Relaxed structures from a DFT study of RuF3 adsorbed on Al-terminated RuAl(100) precovered with 4.7 I per nm²

They can include metastable forms and reference structures, such as a clean host or a free molecule. Learned potentials proposed many of the starting structures, and made any amorphous part.

A slab (Al48F3I5Ru37), relaxed in rev-vdW-DF2 with the first 48 atoms held:
93
Lattice="10.7907 0 0 -4.1503 9.9606 0 0 0 25" pbc="T T F"
Al 0 0 6
Al 4.15 0.83 6
Al 8.3 1.66 6
Al 1.66 2.49 6
Al 5.81 3.32 6
Al -0.83 4.15 6
Al 3.32 4.98 6
Al 7.471 5.81 6
Al 0.83 6.64 6
Al 4.98 7.471 6
Al -1.66 8.3 6
Al 2.49 9.131 6
Ru 2.075 0.415 7.496
Ru 6.225 1.245 7.496
Ru -0.415 2.075 7.496
Ru 3.735 2.905 7.496
Ru 7.886 3.735 7.496
Ru 1.245 4.565 7.496
Ru 5.395 5.395 7.496
Ru -1.245 6.225 7.496
Ru 2.905 7.056 7.496
Ru 7.055 7.886 7.496
Ru 0.415 8.716 7.496
Ru 4.565 9.546 7.496
Al 0 0 8.993
Al 4.15 0.83 8.993
Al 8.3 1.66 8.993
Al 1.66 2.49 8.993
Al 5.81 3.32 8.993
Al -0.83 4.15 8.993
Al 3.32 4.98 8.993
Al 7.471 5.81 8.993
Al 0.83 6.64 8.993
Al 4.98 7.471 8.993
Al -1.66 8.3 8.993
Al 2.49 9.131 8.993
Ru 2.075 0.415 10.489
Ru 6.225 1.245 10.489
Ru -0.415 2.075 10.489
Ru 3.735 2.905 10.489
Ru 7.886 3.735 10.489
Ru 1.245 4.565 10.489
Ru 5.395 5.395 10.489
Ru -1.245 6.225 10.489
Ru 2.905 7.056 10.489
Ru 7.055 7.886 10.489
Ru 0.415 8.716 10.489
Ru 4.565 9.546 10.489
Al 4.154 0.848 11.984
Al 8.276 1.66 11.992
Al 1.677 2.51 11.97
Al 5.82 3.315 12.018
Al -0.845 4.174 11.988
Al 3.36 4.965 11.984
Al 7.478 5.805 12.021
Al 0.813 6.654 11.972
Al 5.013 7.436 11.984
Al -1.675 8.287 11.982
Al 2.469 9.145 11.97
Al 6.625 9.942 11.967
Ru 2.033 0.439 13.477
Ru -0.404 2.074 13.461
Ru 1.254 4.611 13.461
Ru 2.926 7.053 13.48
Ru 7.07 7.903 13.546
Ru 0.388 8.729 13.461
Ru 4.528 9.505 13.467
Ru 6.221 1.217 13.594
Ru 3.734 2.885 13.552
Ru 7.91 3.72 13.554
Ru 5.412 5.377 13.562
Ru -1.225 6.237 13.596
Al 10.713 0.016 14.86
Al 4.104 0.808 14.894
Al 8.333 1.624 14.893
Al 1.633 2.55 14.868
Al -0.789 4.137 14.902
Al 3.31 4.957 14.87
Al 0.857 6.703 14.892
Al 5.019 7.476 14.91
Al -1.661 8.345 14.902
Al 2.437 9.086 14.898
Al 5.847 3.268 14.965
Al 7.496 5.806 14.967
F 3.612 4.947 16.605
Ru 5.696 5.371 16.642
F 5.944 3.275 16.745
F 5.15 7.391 16.68
I 0.622 3.657 17.249
I 9.168 0.635 17.281
I 1.798 7.754 17.279
I -1.306 9.938 17.254
I 8.016 5.895 17.749

A slab (Al48F3I5Ru37), relaxed in rev-vdW-DF2 with the first 48 atoms held:
93
Lattice="10.7907 0 0 -4.1503 9.9606 0 0 0 25" pbc="T T F"
Al 0 0 6
Al 4.15 0.83 6
Al 8.3 1.66 6
Al 1.66 2.49 6
Al 5.81 3.32 6
Al -0.83 4.15 6
Al 3.32 4.98 6
Al 7.471 5.81 6
Al 0.83 6.64 6
Al 4.98 7.471 6
Al -1.66 8.3 6
Al 2.49 9.131 6
Ru 2.075 0.415 7.496
Ru 6.225 1.245 7.496
Ru -0.415 2.075 7.496
Ru 3.735 2.905 7.496
Ru 7.886 3.735 7.496
Ru 1.245 4.565 7.496
Ru 5.395 5.395 7.496
Ru -1.245 6.225 7.496
Ru 2.905 7.056 7.496
Ru 7.055 7.886 7.496
Ru 0.415 8.716 7.496
Ru 4.565 9.546 7.496
Al 0 0 8.993
Al 4.15 0.83 8.993
Al 8.3 1.66 8.993
Al 1.66 2.49 8.993
Al 5.81 3.32 8.993
Al -0.83 4.15 8.993
Al 3.32 4.98 8.993
Al 7.471 5.81 8.993
Al 0.83 6.64 8.993
Al 4.98 7.471 8.993
Al -1.66 8.3 8.993
Al 2.49 9.131 8.993
Ru 2.075 0.415 10.489
Ru 6.225 1.245 10.489
Ru -0.415 2.075 10.489
Ru 3.735 2.905 10.489
Ru 7.886 3.735 10.489
Ru 1.245 4.565 10.489
Ru 5.395 5.395 10.489
Ru -1.245 6.225 10.489
Ru 2.905 7.056 10.489
Ru 7.055 7.886 10.489
Ru 0.415 8.716 10.489
Ru 4.565 9.546 10.489
Al 0.002 0.004 11.985
Al 4.137 0.847 11.994
Al 8.31 1.692 11.987
Al 1.677 2.468 11.996
Al 5.806 3.349 12.008
Al -0.848 4.139 11.995
Al 3.329 4.972 11.995
Al 7.471 5.788 11.996
Al 0.835 6.614 11.978
Al 4.979 7.473 11.976
Al -1.666 8.299 11.958
Al 2.488 9.139 11.966
Ru 2.076 0.404 13.538
Ru 6.229 1.271 13.481
Ru -0.403 2.047 13.542
Ru 1.258 4.52 13.488
Ru 5.375 5.424 13.55
Ru -1.23 6.223 13.535
Ru 2.91 7.082 13.502
Ru 7.05 7.882 13.477
Ru 0.419 8.691 13.458
Ru 4.541 9.565 13.492
Ru 3.736 2.91 13.591
Ru 7.886 3.742 13.558
Al -1.659 8.294 14.768
Al 4.178 0.809 14.895
Al 8.294 1.649 14.924
Al -0.781 4.141 14.88
Al 3.289 5.008 14.93
Al 7.454 5.849 14.922
Al 0.867 6.592 14.876
Al 4.981 7.51 14.898
Al 2.446 9.159 14.861
Al 6.622 9.926 14.92
Al 1.666 2.446 14.989
Al 5.807 3.357 14.971
Ru 7.663 3.788 16.633
F -1.02 4.102 16.619
F 8.147 1.736 16.693
F 7.513 5.878 16.702
I 1.101 9.742 17.237
I 2.022 5.902 17.278
I 5.614 8.647 17.283
I 1.578 1.878 17.529
I 5.289 3.662 17.726

A slab (Al48F3I5Ru37), relaxed in rev-vdW-DF2 with the first 48 atoms held:
93
Lattice="10.7907 0 0 -4.1503 9.9606 0 0 0 25" pbc="T T F"
Al 0 0 6
Al 4.15 0.83 6
Al 8.3 1.66 6
Al 1.66 2.49 6
Al 5.81 3.32 6
Al -0.83 4.15 6
Al 3.32 4.98 6
Al 7.471 5.81 6
Al 0.83 6.64 6
Al 4.98 7.471 6
Al -1.66 8.3 6
Al 2.49 9.131 6
Ru 2.075 0.415 7.496
Ru 6.225 1.245 7.496
Ru -0.415 2.075 7.496
Ru 3.735 2.905 7.496
Ru 7.886 3.735 7.496
Ru 1.245 4.565 7.496
Ru 5.395 5.395 7.496
Ru -1.245 6.225 7.496
Ru 2.905 7.056 7.496
Ru 7.055 7.886 7.496
Ru 0.415 8.716 7.496
Ru 4.565 9.546 7.496
Al 0 0 8.993
Al 4.15 0.83 8.993
Al 8.3 1.66 8.993
Al 1.66 2.49 8.993
Al 5.81 3.32 8.993
Al -0.83 4.15 8.993
Al 3.32 4.98 8.993
Al 7.471 5.81 8.993
Al 0.83 6.64 8.993
Al 4.98 7.471 8.993
Al -1.66 8.3 8.993
Al 2.49 9.131 8.993
Ru 2.075 0.415 10.489
Ru 6.225 1.245 10.489
Ru -0.415 2.075 10.489
Ru 3.735 2.905 10.489
Ru 7.886 3.735 10.489
Ru 1.245 4.565 10.489
Ru 5.395 5.395 10.489
Ru -1.245 6.225 10.489
Ru 2.905 7.056 10.489
Ru 7.055 7.886 10.489
Ru 0.415 8.716 10.489
Ru 4.565 9.546 10.489
Al 10.763 0.005 11.988
Al 4.162 0.851 11.968
Al 8.308 1.655 12.021
Al 1.651 2.512 11.992
Al 5.855 3.303 11.984
Al -0.822 4.144 12.018
Al 3.299 4.994 11.97
Al 7.5 5.779 11.984
Al 0.816 6.63 11.984
Al 4.962 7.481 11.972
Al -1.672 8.277 11.97
Al 2.496 9.149 11.982
Ru 2.08 0.405 13.461
Ru 6.215 1.225 13.546
Ru 3.758 2.955 13.467
Ru 5.406 5.376 13.48
Ru 2.883 7.075 13.461
Ru 7.017 7.859 13.461
Ru 0.376 8.745 13.477
Ru -0.392 2.058 13.554
Ru 7.909 3.726 13.563
Ru 1.269 4.58 13.594
Ru -1.228 6.235 13.552
Ru 4.562 9.522 13.596
Al 4.106 0.895 14.86
Al 1.706 2.474 14.893
Al 5.819 3.281 14.91
Al 3.341 5.047 14.899
Al 7.488 5.829 14.871
Al 0.833 6.691 14.893
Al 4.934 7.421 14.892
Al -1.726 8.302 14.869
Al 2.449 9.114 14.901
Al -4.122 9.928 14.902
Al 8.315 1.638 14.968
Al -0.768 4.137 14.964
Ru 8.021 3.468 16.642
F 7.611 5.555 16.606
F 5.945 3.191 16.68
F -0.741 4.047 16.745
I -3.135 8.809 17.248
I 2.938 2.084 17.28
I 4.325 6.149 17.28
I 1.118 8.175 17.254
I 8.43 1.124 17.749

A slab (Al48F3I5Ru37), relaxed in rev-vdW-DF2 with the first 48 atoms held:
93
Lattice="10.7907 0 0 -4.1503 9.9606 0 0 0 25" pbc="T T F"
Al 0 0 6
Al 4.15 0.83 6
Al 8.3 1.66 6
Al 1.66 2.49 6
Al 5.81 3.32 6
Al -0.83 4.15 6
Al 3.32 4.98 6
Al 7.471 5.81 6
Al 0.83 6.64 6
Al 4.98 7.471 6
Al -1.66 8.3 6
Al 2.49 9.131 6
Ru 2.075 0.415 7.496
Ru 6.225 1.245 7.496
Ru -0.415 2.075 7.496
Ru 3.735 2.905 7.496
Ru 7.886 3.735 7.496
Ru 1.245 4.565 7.496
Ru 5.395 5.395 7.496
Ru -1.245 6.225 7.496
Ru 2.905 7.056 7.496
Ru 7.055 7.886 7.496
Ru 0.415 8.716 7.496
Ru 4.565 9.546 7.496
Al 0 0 8.993
Al 4.15 0.83 8.993
Al 8.3 1.66 8.993
Al 1.66 2.49 8.993
Al 5.81 3.32 8.993
Al -0.83 4.15 8.993
Al 3.32 4.98 8.993
Al 7.471 5.81 8.993
Al 0.83 6.64 8.993
Al 4.98 7.471 8.993
Al -1.66 8.3 8.993
Al 2.49 9.131 8.993
Ru 2.075 0.415 10.489
Ru 6.225 1.245 10.489
Ru -0.415 2.075 10.489
Ru 3.735 2.905 10.489
Ru 7.886 3.735 10.489
Ru 1.245 4.565 10.489
Ru 5.395 5.395 10.489
Ru -1.245 6.225 10.489
Ru 2.905 7.056 10.489
Ru 7.055 7.886 10.489
Ru 0.415 8.716 10.489
Ru 4.565 9.546 10.489
Al -0.814 4.16 11.947
Al 0 0.003 11.971
Al 4.134 0.835 11.995
Al 8.276 1.642 11.975
Al 1.682 2.487 11.993
Al 5.784 3.318 11.989
Al 3.336 4.979 12.015
Al 7.461 5.831 11.976
Al 0.868 6.646 11.991
Al 4.96 7.462 12.003
Al -1.662 8.309 11.976
Al 2.499 9.107 12.003
Ru -0.443 2.078 13.449
Ru 2.075 0.399 13.522
Ru 6.191 1.237 13.492
Ru 7.887 3.754 13.461
Ru 1.265 4.554 13.526
Ru 5.423 5.383 13.548
Ru -1.226 6.24 13.465
Ru 7.044 7.917 13.499
Ru 0.398 8.707 13.54
Ru 3.736 2.885 13.594
Ru 2.914 7.053 13.564
Ru 4.587 9.559 13.556
Al -0.825 4.155 14.735
Al 0.006 0.049 14.901
Al 8.249 1.681 14.869
Al 1.622 2.459 14.901
Al 5.841 3.3 14.917
Al 7.5 5.85 14.874
Al 0.822 6.619 14.929
Al 5.019 7.453 14.937
Al -1.682 8.284 14.916
Al 2.488 9.17 14.89
Al 4.131 0.802 15.004
Al 3.345 4.968 14.97
Ru 2.978 6.804 16.639
F 2.676 8.909 16.617
F 0.889 6.523 16.701
F 4.998 7.373 16.715
I 0.363 1.387 17.267
I 7.281 2.704 17.257
I -2.474 6.927 17.261
I 4.056 0.414 17.566
I 3.389 4.439 17.706

A slab (Al48I5Ru36), relaxed in rev-vdW-DF2 with the first 48 atoms held:
89
Lattice="10.7907 0 0 -4.1503 9.9606 0 0 0 25" pbc="T T F"
Al 0 0 6
Al 4.15 0.83 6
Al 8.3 1.66 6
Al 1.66 2.49 6
Al 5.81 3.32 6
Al -0.83 4.15 6
Al 3.32 4.98 6
Al 7.471 5.81 6
Al 0.83 6.64 6
Al 4.98 7.471 6
Al -1.66 8.3 6
Al 2.49 9.131 6
Ru 2.075 0.415 7.496
Ru 6.225 1.245 7.496
Ru -0.415 2.075 7.496
Ru 3.735 2.905 7.496
Ru 7.886 3.735 7.496
Ru 1.245 4.565 7.496
Ru 5.395 5.395 7.496
Ru -1.245 6.225 7.496
Ru 2.905 7.056 7.496
Ru 7.055 7.886 7.496
Ru 0.415 8.716 7.496
Ru 4.565 9.546 7.496
Al 0 0 8.993
Al 4.15 0.83 8.993
Al 8.3 1.66 8.993
Al 1.66 2.49 8.993
Al 5.81 3.32 8.993
Al -0.83 4.15 8.993
Al 3.32 4.98 8.993
Al 7.471 5.81 8.993
Al 0.83 6.64 8.993
Al 4.98 7.471 8.993
Al -1.66 8.3 8.993
Al 2.49 9.131 8.993
Ru 2.075 0.415 10.489
Ru 6.225 1.245 10.489
Ru -0.415 2.075 10.489
Ru 3.735 2.905 10.489
Ru 7.886 3.735 10.489
Ru 1.245 4.565 10.489
Ru 5.395 5.395 10.489
Ru -1.245 6.225 10.489
Ru 2.905 7.056 10.489
Ru 7.055 7.886 10.489
Ru 0.415 8.716 10.489
Ru 4.565 9.546 10.489
Al 4.157 0.851 12.006
Al 8.269 1.666 11.991
Al 1.684 2.497 11.982
Al 5.818 3.289 12.015
Al -0.847 4.177 11.991
Al 3.337 4.941 11.954
Al 7.502 5.815 12.014
Al 0.786 6.647 11.97
Al 5.022 7.471 11.954
Al -1.677 8.286 12.006
Al 2.467 9.169 11.97
Al 6.643 9.936 11.982
Ru 2.906 7.054 13.411
Ru 2.041 0.438 13.519
Ru -0.412 2.073 13.473
Ru 1.247 4.599 13.456
Ru 5.407 5.388 13.476
Ru 0.405 8.722 13.477
Ru 4.536 9.531 13.456
Ru 3.741 2.884 13.609
Ru 7.915 3.716 13.554
Ru 7.077 7.889 13.61
Ru 6.224 1.237 13.659
Ru -1.238 6.23 13.658
Al 3.319 4.993 14.748
Al 4.967 7.466 14.749
Al 10.724 0.013 14.889
Al 4.113 0.781 14.935
Al 8.347 1.613 14.906
Al 1.623 2.547 14.888
Al 5.836 3.358 14.939
Al -0.768 4.125 14.906
Al 7.447 5.773 14.936
Al 0.871 6.683 14.88
Al -1.629 8.354 14.935
Al 2.468 9.077 14.879
I 9.367 0.464 17.315
I 0.687 3.624 17.315
I 2.141 7.565 17.267
I 6.595 4.594 17.377
I -1.114 9.735 17.352
